Relaxed structures: LaCu3S3

In LaCu3S3, one La atom in 4 was replaced by Sc, Ti or Y. All runs used one cell of 28 atoms, in which the atoms and the lattice relaxed.

LaCu3S3 (R-3), relaxed in HSE06:
{"group": "R-3", "cell": {"a": 6.832, "c": 19.93}, "sites": [["Cu", "18f", 0.0002, 0.3371, 0.6241], ["La", "6c", 0, 0, 0.1664], ["S", "18f", 0.0005, 0.3326, 0.7453]]}

LaCu3S3 (R-3), relaxed in r2SCAN+D3(BJ):
{"group": "R-3", "cell": {"a": 6.704, "c": 19.894}, "sites": [["Cu", "18f", 0.0003, 0.3411, 0.3755], ["La", "6c", 0, 0, 0.1666], ["S", "18f", 0.0003, 0.6718, 0.4108]]}

LaCu3S3 (R-3), relaxed in r2SCAN0:
{"group": "R-3", "cell": {"a": 6.814, "c": 19.943}, "sites": [["Cu", "18f", 0.0002, 0.3369, 0.6244], ["La", "6c", 0, 0, 0.1664], ["S", "18f", 0.0003, 0.3326, 0.745]]}

Sc substituting for La in LaCu3S3 (R-3), 1 in 4, relaxed in HSE06:
{"group": "R3", "cell": {"a": 6.79, "c": 39.069}, "sites": [["Cu", "9b", 0.0006, 0.661, 0.6859], ["Cu", "9b", 0.0022, 0.6686, 0.5229], ["Cu", "9b", 0.0023, 0.3335, 0.6437], ["Cu", "9b", 0.0025, 0.3334, 0.1475], ["La", "3a", 0, 0, 0.083], ["La", "3a", 0, 0, 0.4168], ["La", "3a", 0, 0, 0.5832], ["S", "9b", 0.0009, 0.6645, 0.7951], ["S", "9b", 0.0024, 0.6823, 0.9572], ["S", "9b", 0.0028, 0.319, 0.8761], ["S", "9b", 0.0031, 0.3345, 0.3717], ["Sc", "3a", 0, 0, 0.9168]]}

Sc substituting for La in LaCu3S3 (R-3), 1 in 4, relaxed in PBEsol:
{"group": "R3", "cell": {"a": 6.629, "c": 38.68}, "sites": [["Cu", "9b", 0, 0.6567, 0.6858], ["Cu", "9b", 0.0004, 0.3409, 0.8143], ["Cu", "9b", 0.0013, 0.3419, 0.3103], ["Cu", "9b", 0.0083, 0.6749, 0.523], ["La", "3a", 0, 0, 0.0831], ["La", "3a", 0, 0, 0.4167], ["La", "3a", 0, 0, 0.5833], ["S", "9b", 0.0002, 0.6709, 0.7957], ["S", "9b", 0.004, 0.3476, 0.5423], ["S", "9b", 0.0042, 0.6566, 0.6244], ["S", "9b", 0.0085, 0.3406, 0.371], ["Sc", "3a", 0, 0, 0.9167]]}

Sc substituting for La in LaCu3S3 (R-3), 1 in 4, relaxed in r2SCAN:
{"group": "R3", "cell": {"a": 6.714, "c": 39.207}, "sites": [["Cu", "9b", 0.0004, 0.3393, 0.8144], ["Cu", "9b", 0.0064, 0.334, 0.6438], ["Cu", "9b", 0.0073, 0.6722, 0.5228], ["Cu", "9b", 0.0084, 0.6749, 0.019], ["La", "3a", 0, 0, 0.0831], ["La", "3a", 0, 0, 0.4167], ["La", "3a", 0, 0, 0.5833], ["S", "9b", 0.0004, 0.6681, 0.7958], ["S", "9b", 0.0062, 0.3379, 0.3709], ["S", "9b", 0.0068, 0.6816, 0.9578], ["S", "9b", 0.0071, 0.3248, 0.8755], ["Sc", "3a", 0, 0, 0.9167]]}

Sc substituting for La in LaCu3S3 (R-3), 1 in 4, relaxed in r2SCAN+D3(BJ):
{"group": "R3", "cell": {"a": 6.663, "c": 38.952}, "sites": [["Cu", "9b", 0.0001, 0.6571, 0.6856], ["Cu", "9b", 0.0003, 0.3402, 0.8145], ["Cu", "9b", 0.0006, 0.6602, 0.1896], ["Cu", "9b", 0.0022, 0.3407, 0.3104], ["La", "3a", 0, 0, 0.0831], ["La", "3a", 0, 0, 0.4167], ["La", "3a", 0, 0, 0.5833], ["S", "9b", 0.0003, 0.6704, 0.7957], ["S", "9b", 0.0061, 0.349, 0.5424], ["S", "9b", 0.0062, 0.6574, 0.6243], ["S", "9b", 0.0082, 0.3402, 0.371], ["Sc", "3a", 0, 0, 0.9166]]}

Sc substituting for La in LaCu3S3 (R-3), 1 in 4, relaxed in r2SCAN0:
{"group": "R3", "cell": {"a": 6.769, "c": 39.092}, "sites": [["Cu", "9b", 0.0001, 0.3353, 0.1856], ["Cu", "9b", 0.0017, 0.6674, 0.1439], ["Cu", "9b", 0.0019, 0.3343, 0.0229], ["Cu", "9b", 0.0066, 0.6723, 0.6477], ["La", "3a", 0, 0, 0.4168], ["La", "3a", 0, 0, 0.5832], ["La", "3a", 0, 0, 0.917], ["S", "9b", 0.0015, 0.3369, 0.9618], ["S", "9b", 0.0028, 0.6686, 0.5381], ["S", "9b", 0.0164, 0.6694, 0.7094], ["S", "9b", 0.0177, 0.3479, 0.7906], ["Sc", "3a", 0, 0, 0.0833]]}

Ti substituting for La in LaCu3S3 (R-3), 1 in 4, spin-polarized, relaxed in HSE06:
{"group": "R3", "cell": {"a": 6.782, "c": 38.894}, "sites": [["Cu", "9b", 0, 0.3353, 0.1852], ["Cu", "9b", 0.0014, 0.3368, 0.69], ["Cu", "9b", 0.0017, 0.6707, 0.1434], ["Cu", "9b", 0.0071, 0.6729, 0.648], ["La", "3a", 0, 0, 0.4167], ["La", "3a", 0, 0, 0.5833], ["La", "3a", 0, 0, 0.917], ["S", "9b", 0.0017, 0.3375, 0.9618], ["S", "9b", 0.0039, 0.6697, 0.538], ["S", "9b", 0.0197, 0.6699, 0.7103], ["S", "9b", 0.0211, 0.3508, 0.7897], ["Ti", "3a", 0, 0, 0.0834]]}

Ti substituting for La in LaCu3S3 (R-3), 1 in 4, spin-polarized, relaxed in PBEsol:
{"group": "R3", "cell": {"a": 6.614, "c": 38.521}, "sites": [["Cu", "9b", 0.007, 0.3337, 0.5183], ["Cu", "9b", 0.0083, 0.6748, 0.1431], ["Cu", "9b", 0.0087, 0.3355, 0.0236], ["Cu", "9b", 0.0108, 0.6773, 0.6483], ["La", "3a", 0, 0, 0.4167], ["La", "3a", 0, 0, 0.5834], ["La", "3a", 0, 0, 0.9169], ["S", "9b", 0.0018, 0.3255, 0.2959], ["S", "9b", 0.0034, 0.667, 0.8707], ["S", "9b", 0.0192, 0.3411, 0.7902], ["S", "9b", 0.0195, 0.6779, 0.7098], ["Ti", "3a", 0, 0, 0.0835]]}

Ti substituting for La in LaCu3S3 (R-3), 1 in 4, spin-polarized, relaxed in r2SCAN:
{"group": "R3", "cell": {"a": 6.702, "c": 39.053}, "sites": [["Cu", "9b", 0.001, 0.3402, 0.69], ["Cu", "9b", 0.0025, 0.661, 0.8101], ["Cu", "9b", 0.0056, 0.3336, 0.5183], ["Cu", "9b", 0.009, 0.6756, 0.6483], ["La", "3a", 0, 0, 0.4167], ["La", "3a", 0, 0, 0.5833], ["La", "3a", 0, 0, 0.9169], ["S", "9b", 0.0008, 0.6672, 0.8707], ["S", "9b", 0.002, 0.3282, 0.296], ["S", "9b", 0.0188, 0.6744, 0.7096], ["S", "9b", 0.0194, 0.3445, 0.7904], ["Ti", "3a", 0, 0, 0.0834]]}

Ti substituting for La in LaCu3S3 (R-3), 1 in 4, spin-polarized, relaxed in r2SCAN+D3(BJ):
{"group": "R3", "cell": {"a": 6.649, "c": 38.806}, "sites": [["Cu", "9b", 0.0002, 0.3398, 0.8151], ["Cu", "9b", 0.0003, 0.6566, 0.685], ["Cu", "9b", 0.0003, 0.6599, 0.1901], ["Cu", "9b", 0.0022, 0.3408, 0.3099], ["La", "3a", 0, 0, 0.0831], ["La", "3a", 0, 0, 0.4166], ["La", "3a", 0, 0, 0.5833], ["S", "9b", 0.0004, 0.6697, 0.7959], ["S", "9b", 0.0091, 0.3529, 0.5431], ["S", "9b", 0.0093, 0.3408, 0.3708], ["S", "9b", 0.0093, 0.6564, 0.6236], ["Ti", "3a", 0, 0, 0.9165]]}

Ti substituting for La in LaCu3S3 (R-3), 1 in 4, spin-polarized, relaxed in r2SCAN0:
{"group": "R3", "cell": {"a": 6.76, "c": 38.924}, "sites": [["Cu", "9b", 0.0012, 0.6605, 0.6851], ["Cu", "9b", 0.0016, 0.3334, 0.1483], ["Cu", "9b", 0.0024, 0.3339, 0.6435], ["Cu", "9b", 0.0029, 0.6683, 0.5231], ["La", "3a", 0, 0, 0.083], ["La", "3a", 0, 0, 0.4167], ["La", "3a", 0, 0, 0.5833], ["S", "9b", 0.0009, 0.6639, 0.7955], ["S", "9b", 0.0036, 0.687, 0.9565], ["S", "9b", 0.004, 0.3157, 0.8769], ["S", "9b", 0.0046, 0.3355, 0.3713], ["Ti", "3a", 0, 0, 0.9166]]}

Y substituting for La in LaCu3S3 (R-3), 1 in 4, relaxed in HSE06:
{"group": "R3", "cell": {"a": 6.812, "c": 39.419}, "sites": [["Cu", "9b", 0, 0.664, 0.811], ["Cu", "9b", 0.0001, 0.3362, 0.187], ["Cu", "9b", 0.0003, 0.3364, 0.689], ["Cu", "9b", 0.0053, 0.6713, 0.6463], ["La", "3a", 0, 0, 0.4168], ["La", "3a", 0, 0, 0.5832], ["La", "3a", 0, 0, 0.9169], ["S", "9b", 0, 0.3348, 0.9612], ["S", "9b", 0.0022, 0.6681, 0.5387], ["S", "9b", 0.0071, 0.6674, 0.7078], ["S", "9b", 0.0086, 0.3405, 0.7922], ["Y", "3a", 0, 0, 0.0832]]}

Y substituting for La in LaCu3S3 (R-3), 1 in 4, relaxed in PBEsol:
{"group": "R3", "cell": {"a": 6.65, "c": 39.028}, "sites": [["Cu", "9b", 0, 0.3419, 0.689], ["Cu", "9b", 0.0007, 0.6584, 0.811], ["Cu", "9b", 0.0076, 0.3336, 0.5201], ["Cu", "9b", 0.0095, 0.6759, 0.6465], ["La", "3a", 0, 0, 0.4167], ["La", "3a", 0, 0, 0.5833], ["La", "3a", 0, 0, 0.9168], ["S", "9b", 0.0009, 0.3269, 0.2952], ["S", "9b", 0.0014, 0.3416, 0.4594], ["S", "9b", 0.0015, 0.6601, 0.374], ["S", "9b", 0.0046, 0.6669, 0.8715], ["Y", "3a", 0, 0, 0.0833]]}

Y substituting for La in LaCu3S3 (R-3), 1 in 4, relaxed in r2SCAN:
{"group": "R3", "cell": {"a": 6.734, "c": 39.559}, "sites": [["Cu", "9b", 0.0002, 0.3392, 0.8133], ["Cu", "9b", 0.0003, 0.6592, 0.6868], ["Cu", "9b", 0.0067, 0.334, 0.6444], ["Cu", "9b", 0.007, 0.6726, 0.5222], ["La", "3a", 0, 0, 0.0832], ["La", "3a", 0, 0, 0.4167], ["La", "3a", 0, 0, 0.5833], ["S", "9b", 0.0004, 0.6687, 0.7953], ["S", "9b", 0.0021, 0.6617, 0.6261], ["S", "9b", 0.0025, 0.3412, 0.5406], ["S", "9b", 0.0048, 0.337, 0.3714], ["Y", "3a", 0, 0, 0.9167]]}

Y substituting for La in LaCu3S3 (R-3), 1 in 4, relaxed in r2SCAN+D3(BJ):
{"group": "R3", "cell": {"a": 6.685, "c": 39.309}, "sites": [["Cu", "9b", 0.0001, 0.6595, 0.8111], ["Cu", "9b", 0.0068, 0.3336, 0.5201], ["Cu", "9b", 0.0074, 0.3338, 0.0223], ["Cu", "9b", 0.0088, 0.6752, 0.6466], ["La", "3a", 0, 0, 0.4167], ["La", "3a", 0, 0, 0.5833], ["La", "3a", 0, 0, 0.9168], ["S", "9b", 0.0009, 0.3274, 0.2952], ["S", "9b", 0.0042, 0.6669, 0.8715], ["S", "9b", 0.0074, 0.674, 0.7074], ["S", "9b", 0.0078, 0.3335, 0.7926], ["Y", "3a", 0, 0, 0.0833]]}

Y substituting for La in LaCu3S3 (R-3), 1 in 4, relaxed in r2SCAN0:
{"group": "R3", "cell": {"a": 6.791, "c": 39.449}, "sites": [["Cu", "9b", 0.0002, 0.3358, 0.3111], ["Cu", "9b", 0.0006, 0.6648, 0.1889], ["Cu", "9b", 0.0009, 0.6623, 0.6868], ["Cu", "9b", 0.0025, 0.3335, 0.1466], ["La", "3a", 0, 0, 0.0831], ["La", "3a", 0, 0, 0.4168], ["La", "3a", 0, 0, 0.5832], ["S", "9b", 0.0008, 0.6654, 0.7948], ["S", "9b", 0.0011, 0.6742, 0.959], ["S", "9b", 0.0016, 0.326, 0.8743], ["S", "9b", 0.0017, 0.3336, 0.3719], ["Y", "3a", 0, 0, 0.9168]]}
